Relaxed surfaces of MnSnRu2 (Fm-3m)

Miller indices refer to the conventional cell with roughly a = 6.2 Å. A slab's termination, or an adsorbate's site, needn't be the most stable one. Unless it was free, the lattice is the bulk crystal's, which may come from another functional.

A (110) slab with N added as an adsorbate (8 Mn, 1 N, 16 Ru and 8 Sn atoms, net moment 0.6 μB), relaxed in RPBE with the first 16 atoms held:
33
Lattice="7.6814 0 0 -2.568 7.2514 0 0 0 21.0821" pbc="T T F"
Sn 5.119 1.813 5.71
Sn -0.006 5.439 5.71
Mn 0 0 6.004
Mn 2.557 3.626 6.004
Ru 2.572 0.909 6.121
Ru -0.016 2.716 6.121
Ru 5.129 4.535 6.121
Ru 2.541 6.342 6.121
Ru 6.377 0.924 8.135
Ru 3.861 2.701 8.135
Ru 1.252 4.55 8.135
Ru -1.263 6.327 8.135
Mn 3.841 0 8.161
Mn -1.284 3.626 8.161
Sn 1.278 1.813 8.26
Sn 3.835 5.439 8.26
Sn 5.12 1.808 10.312
Sn -0.002 5.441 10.329
Ru 2.549 0.929 10.442
Mn 2.539 3.636 10.388
Mn -2.558 7.231 10.384
Ru -0.001 2.691 10.453
Ru 5.084 4.519 10.464
Ru 2.581 6.346 10.451
Ru 1.324 4.564 12.468
Ru -1.277 6.392 12.463
Ru 6.328 0.983 12.589
Ru 3.941 2.643 12.583
Mn -1.212 3.728 12.621
Mn 1.258 7.212 12.649
Sn 1.266 1.852 12.826
Sn 3.88 5.431 12.836
N 4.761 1.284 13.625

A (110) slab with O added as an adsorbate (8 Mn, 1 O, 16 Ru and 8 Sn atoms, net moment 0.8 μB), relaxed in RPBE with the first 16 atoms held:
33
Lattice="7.6814 0 0 -2.568 7.2514 0 0 0 21.0821" pbc="T T F"
Sn 5.119 1.813 5.71
Sn -0.006 5.439 5.71
Mn 0 0 6.004
Mn 2.557 3.626 6.004
Ru 2.572 0.909 6.121
Ru -0.016 2.716 6.121
Ru 5.129 4.535 6.121
Ru 2.541 6.342 6.121
Ru 6.377 0.924 8.135
Ru 3.861 2.701 8.135
Ru 1.252 4.55 8.135
Ru -1.263 6.327 8.135
Mn 3.841 0 8.161
Mn -1.284 3.626 8.161
Sn 1.278 1.813 8.26
Sn 3.835 5.439 8.26
Sn 5.117 1.815 10.327
Sn -0.007 5.437 10.303
Mn 7.673 0.016 10.402
Mn 2.566 3.621 10.416
Ru 5.108 4.558 10.443
Ru 2.531 0.911 10.464
Ru 0.034 2.727 10.462
Ru 2.571 6.33 10.451
Ru 6.401 0.881 12.463
Ru 3.812 2.707 12.471
Ru 1.189 4.626 12.543
Ru -1.163 6.3 12.544
Mn 3.871 0.045 12.636
Mn 6.353 3.561 12.601
Sn 3.889 5.422 12.836
Sn 1.248 1.85 12.856
O 0.454 6.071 13.771

A (110) slab (8 Mn, 16 Ru and 8 Sn atoms), relaxed in RPBE with the first 16 atoms held:
32
Lattice="7.6814 0 0 -2.568 7.2514 0 0 0 21.0821" pbc="T T F"
Sn 5.119 1.813 5.71
Sn -0.006 5.439 5.71
Mn 0 0 6.004
Mn 2.557 3.626 6.004
Ru 2.572 0.909 6.121
Ru -0.016 2.716 6.121
Ru 5.129 4.535 6.121
Ru 2.541 6.342 6.121
Ru 6.377 0.924 8.135
Ru 3.861 2.701 8.135
Ru 1.252 4.55 8.135
Ru -1.263 6.327 8.135
Mn 3.841 0 8.161
Mn -1.284 3.626 8.161
Sn 1.278 1.813 8.26
Sn 3.835 5.439 8.26
Sn 5.119 1.812 10.323
Sn -0.006 5.438 10.323
Mn 7.681 0 10.419
Ru 2.536 0.924 10.447
Ru 0.021 2.701 10.446
Mn 2.556 3.625 10.419
Ru 5.092 4.55 10.446
Ru 2.577 6.327 10.446
Ru 6.412 0.91 12.461
Ru 3.825 2.716 12.46
Ru 1.287 4.536 12.461
Ru -1.298 6.342 12.461
Mn 3.841 0 12.581
Mn -1.284 3.625 12.581
Sn 1.278 1.814 12.87
Sn 3.836 5.439 12.869
